Relaxed crystal structures

Ca6TiO8 (Fm-3m), relaxed in r2SCANh:
{"group": "Fm-3m", "cell": {"a": 9.403}, "sites": [["Ca", "24d", 0, 0.25, 0.25], ["Ti", "4a", 0, 0, 0], ["O", "8c", 0.25, 0.25, 0.25], ["O", "24e", 0.2127, 0, 0]]}

Ca24Ti3GeO32 (Pm-3m), relaxed in r2SCANh:
{"group": "Pm-3m", "cell": {"a": 9.399}, "sites": [["Ca", "12i", 0, 0.2495, 0.2495], ["Ca", "12j", 0.5, 0.25, 0.25], ["Ti", "3c", 0, 0.5, 0.5], ["Ge", "1a", 0, 0, 0], ["O", "6e", 0.2079, 0, 0], ["O", "6f", 0.2125, 0.5, 0.5], ["O", "8g", 0.2501, 0.2501, 0.2501], ["O", "12h", 0.287, 0.5, 0]]}

Ca23ZnTi4O32 (Cmmm), relaxed in r2SCANh:
{"group": "Cmmm", "cell": {"a": 13.214, "b": 13.305, "c": 9.356}, "sites": [["Ca", "2a", 0, 0, 0], ["Ca", "2b", 0.5, 0, 0], ["Ca", "2c", 0.5, 0, 0.5], ["Ca", "4e", 0.25, 0.25, 0], ["Ca", "4f", 0.25, 0.25, 0.5], ["Ca", "16r", 0.1229, 0.1248, 0.2546], ["Ca", "16r", 0.1258, 0.3752, 0.2492], ["Zn", "2d", 0, 0, 0.5], ["Ti", "4h", 0.2481, 0, 0.5], ["Ti", "4i", 0, 0.2493, 0], ["O", "4k", 0, 0, 0.2604], ["O", "4l", 0, 0.5, 0.2506], ["O", "8m", 0.25, 0.25, 0.2515], ["O", "8n", 0, 0.2509, 0.2133], ["O", "8o", 0.2488, 0, 0.2875], ["O", "8p", 0.1058, 0.143, 0], ["O", "8p", 0.1069, 0.3565, 0], ["O", "8q", 0.1378, 0.1045, 0.5], ["O", "8q", 0.1459, 0.3938, 0.5]]}

Ca6TiO8 (Fm-3m), relaxed in PBE0:
{"group": "Fm-3m", "cell": {"a": 9.418}, "sites": [["Ca", "24d", 0, 0.25, 0.25], ["Ti", "4a", 0, 0, 0], ["O", "8c", 0.25, 0.25, 0.25], ["O", "24e", 0.2122, 0, 0]]}

Ca23ZnTi4O32 (Cmmm), relaxed in PBE0:
{"group": "Cmmm", "cell": {"a": 13.24, "b": 13.324, "c": 9.369}, "sites": [["Ca", "2a", 0, 0, 0], ["Ca", "2b", 0.5, 0, 0], ["Ca", "2c", 0.5, 0, 0.5], ["Ca", "4e", 0.25, 0.25, 0], ["Ca", "4f", 0.25, 0.25, 0.5], ["Ca", "16r", 0.1229, 0.1247, 0.2548], ["Ca", "16r", 0.1257, 0.3751, 0.2491], ["Zn", "2d", 0, 0, 0.5], ["Ti", "4h", 0.2483, 0, 0.5], ["Ti", "4i", 0, 0.2491, 0], ["O", "4k", 0, 0, 0.2606], ["O", "4l", 0, 0.5, 0.2505], ["O", "8m", 0.25, 0.25, 0.2515], ["O", "8n", 0, 0.2508, 0.2128], ["O", "8o", 0.2489, 0, 0.288], ["O", "8p", 0.1054, 0.1431, 0], ["O", "8p", 0.1067, 0.3562, 0], ["O", "8q", 0.1383, 0.1044, 0.5], ["O", "8q", 0.1461, 0.394, 0.5]]}

BaCa23Ti4O32 (Cmmm), relaxed in r2SCANh:
{"group": "Cmmm", "cell": {"a": 13.297, "b": 13.459, "c": 9.479}, "sites": [["Ba", "2a", 0, 0, 0], ["Ca", "2b", 0.5, 0, 0], ["Ca", "2c", 0.5, 0, 0.5], ["Ca", "2d", 0, 0, 0.5], ["Ca", "4e", 0.25, 0.25, 0], ["Ca", "4f", 0.25, 0.25, 0.5], ["Ca", "16r", 0.125, 0.1276, 0.2549], ["Ca", "16r", 0.1254, 0.3762, 0.2494], ["Ti", "4h", 0.2504, 0, 0.5], ["Ti", "4i", 0, 0.2556, 0], ["O", "4k", 0, 0, 0.2651], ["O", "4l", 0, 0.5, 0.2511], ["O", "8m", 0.25, 0.25, 0.2523], ["O", "8n", 0, 0.2524, 0.2132], ["O", "8o", 0.2483, 0, 0.2881], ["O", "8p", 0.1066, 0.3606, 0], ["O", "8p", 0.1086, 0.1553, 0], ["O", "8q", 0.1442, 0.395, 0.5], ["O", "8q", 0.1446, 0.1071, 0.5]]}

Ca23MgTi4O32 (Cmmm), relaxed in r2SCANh:
{"group": "Cmmm", "cell": {"a": 13.204, "b": 13.304, "c": 9.362}, "sites": [["Ca", "2a", 0, 0, 0], ["Ca", "2b", 0.5, 0, 0], ["Ca", "2c", 0.5, 0, 0.5], ["Ca", "4e", 0.25, 0.25, 0], ["Ca", "4f", 0.25, 0.25, 0.5], ["Ca", "16r", 0.1232, 0.1248, 0.2535], ["Ca", "16r", 0.1258, 0.3753, 0.2496], ["Mg", "2d", 0, 0, 0.5], ["Ti", "4h", 0.2467, 0, 0.5], ["Ti", "4i", 0, 0.2497, 0], ["O", "4k", 0, 0, 0.262], ["O", "4l", 0, 0.5, 0.2506], ["O", "8m", 0.25, 0.25, 0.2515], ["O", "8n", 0, 0.2509, 0.2131], ["O", "8o", 0.2487, 0, 0.2874], ["O", "8p", 0.1059, 0.1429, 0], ["O", "8p", 0.107, 0.3565, 0], ["O", "8q", 0.1364, 0.1036, 0.5], ["O", "8q", 0.1462, 0.3937, 0.5]]}

SrCa23Ti4O32 (Cmmm), relaxed in r2SCANh:
{"group": "Cmmm", "cell": {"a": 13.298, "b": 13.371, "c": 9.437}, "sites": [["Sr", "2a", 0, 0, 0], ["Ca", "2b", 0.5, 0, 0], ["Ca", "2c", 0.5, 0, 0.5], ["Ca", "2d", 0, 0, 0.5], ["Ca", "4e", 0.25, 0.25, 0], ["Ca", "4f", 0.25, 0.25, 0.5], ["Ca", "16r", 0.125, 0.1263, 0.2523], ["Ca", "16r", 0.1252, 0.3755, 0.2498], ["Ti", "4h", 0.2501, 0, 0.5], ["Ti", "4i", 0, 0.2526, 0], ["O", "4k", 0, 0, 0.2574], ["O", "4l", 0, 0.5, 0.2505], ["O", "8m", 0.25, 0.25, 0.2511], ["O", "8n", 0, 0.251, 0.2128], ["O", "8o", 0.2492, 0, 0.2877], ["O", "8p", 0.1063, 0.3582, 0], ["O", "8p", 0.1078, 0.149, 0], ["O", "8q", 0.1442, 0.1066, 0.5], ["O", "8q", 0.1439, 0.3942, 0.5]]}

Ca24Ti3SnO32 (Pm-3m), relaxed in r2SCANh:
{"group": "Pm-3m", "cell": {"a": 9.429}, "sites": [["Ca", "12i", 0, 0.2519, 0.2519], ["Ca", "12j", 0.5, 0.2503, 0.2503], ["Ti", "3c", 0, 0.5, 0.5], ["Sn", "1a", 0, 0, 0], ["O", "6e", 0.2223, 0, 0], ["O", "6f", 0.2125, 0.5, 0.5], ["O", "8g", 0.2505, 0.2505, 0.2505], ["O", "12h", 0.2883, 0.5, 0]]}

Ca24ZrTi3O32 (Pm-3m), relaxed in r2SCANh:
{"group": "Pm-3m", "cell": {"a": 9.435}, "sites": [["Ca", "12i", 0, 0.2524, 0.2524], ["Ca", "12j", 0.5, 0.2503, 0.2503], ["Zr", "1a", 0, 0, 0], ["Ti", "3c", 0, 0.5, 0.5], ["O", "6e", 0.2237, 0, 0], ["O", "6f", 0.2126, 0.5, 0.5], ["O", "8g", 0.2504, 0.2504, 0.2504], ["O", "12h", 0.2886, 0.5, 0]]}
